Relaxed point defects in GeZn2O4 (I-42d)

Each is one defect in a periodic cell, named by the atoms that it adds and removes. Nearby atoms may have rearranged, and its site needn't be the most stable one. Unless it was free, the lattice is the bulk crystal's, which may come from another functional.

One interstitial H atom (Ge16HO64Zn32, charge +1), loosely relaxed in r2SCAN:
113
Lattice="7.117 -7.117 6.6548 7.117 7.117 6.6548 -7.117 -7.117 6.6548" pbc="T T T"
O 0.081 -1.505 2.395
Zn 1.768 -2.493 2.506
Ge -0.006 -0.006 3.341
O 1.49 -3.657 4.06
O -1.533 -3.479 4.077
Zn 2.487 1.755 4.176
O 1.497 0.079 4.276
Ge -0.013 -3.561 4.996
O 3.652 -5.06 5.706
O 3.46 -2.057 5.728
O 3.658 2.047 5.712
Zn -1.786 -6.066 5.836
Zn 5.318 -6.068 5.814
O -3.505 -5.08 5.76
Zn 1.769 -1.075 5.838
Zn 5.345 1.081 5.836
O -0.118 -5.059 5.943
O 0.079 -2.058 5.934
Ge -3.524 -3.539 6.609
Ge 3.556 3.554 6.645
Ge 3.558 -3.566 6.656
O -2.055 -7.213 7.395
O 5.063 -7.208 7.378
O -5.06 -7.047 7.371
O 2.048 -7.019 7.386
O 5.072 -0.104 7.378
O 2.055 0.092 7.384
Zn 1.059 -5.335 7.485
Zn -1.06 -1.769 7.493
Zn 6.026 -1.783 7.514
Zn 6.046 5.335 7.484
O 2.056 -3.658 7.594
O 5.079 -3.481 7.575
O -2.098 -3.445 7.626
O 5.056 3.652 7.588
Ge -3.564 -7.119 8.318
Ge 3.558 -7.11 8.315
Ge 3.561 -0.009 8.314
O 0.096 -8.634 9.044
O -0.118 -5.619 9.037
O 0.092 -1.505 9.045
Zn 1.791 -9.612 9.123
O 7.026 -5.615 9.054
Zn 1.78 -2.491 9.148
O 7.205 -1.498 9.056
O 7.011 1.512 9.057
Zn 5.329 2.505 9.149
O -3.499 -5.594 9.235
O 3.656 -5.605 9.249
Zn -1.793 -4.629 9.168
Zn 5.338 -4.62 9.157
O 3.475 -1.515 9.247
O -3.662 -8.613 9.267
O 3.464 -8.616 9.25
Zn 8.904 -2.398 9.323
O 3.659 1.494 9.254
Ge -0.002 -7.122 9.962
Ge 0.001 -0.002 9.985
Ge 7.096 0.012 9.994
O 1.529 -10.784 10.686
O -1.483 -10.543 10.725
O 8.609 -3.678 10.721
O 1.501 -3.645 10.704
O -1.505 -3.476 10.714
O 5.61 -3.468 10.712
Zn -2.527 -8.881 10.822
Zn 4.635 -8.89 10.786
Zn 2.508 -5.309 10.8
Zn 4.616 -1.785 10.816
Zn 2.505 1.749 10.801
Zn 9.594 1.774 10.817
O 5.605 -7.206 10.926
O 1.511 -7.005 10.887
O 5.595 -0.09 10.929
O 1.51 0.078 10.919
O 8.613 0.079 10.918
O -1.441 -7.267 10.992
Ge 0.025 -10.725 11.609
Ge 0.002 -3.565 11.648
Ge 7.103 -3.568 11.665
O 3.448 -9.163 12.347
Zn 1.821 -8.064 12.443
O 3.641 -5.069 12.382
O 3.472 -2.061 12.379
O 10.571 -2.06 12.359
Zn 5.331 -6.05 12.484
Zn 1.779 -1.096 12.467
Zn 8.89 -1.065 12.494
O -0.077 -12.221 12.557
O -0.08 -5.068 12.588
O 7.016 -5.071 12.596
O 0.086 -2.059 12.584
O 7.205 -2.056 12.585
O 0.328 -9.387 12.799
Ge 3.556 -3.563 13.32
H 1.273 -10.126 13.631
O 5.052 -7.214 14.035
Zn 1.008 -12.556 14.132
O 2.047 -7.018 14.061
Zn 8.179 -5.343 14.15
Zn 6.048 -1.786 14.14
O 1.974 -10.689 14.198
Zn 1.057 -5.32 14.162
O 9.169 -3.66 14.235
O 2.055 -3.646 14.261
O 5.059 -3.467 14.26
Ge 3.563 -7.106 14.987
O 7.024 -5.604 15.717
Zn 5.338 -4.615 15.816
O 3.484 -8.627 15.91
O 3.657 -5.609 15.928
Zn 4.643 -8.901 17.483
O 5.61 -7.213 17.568
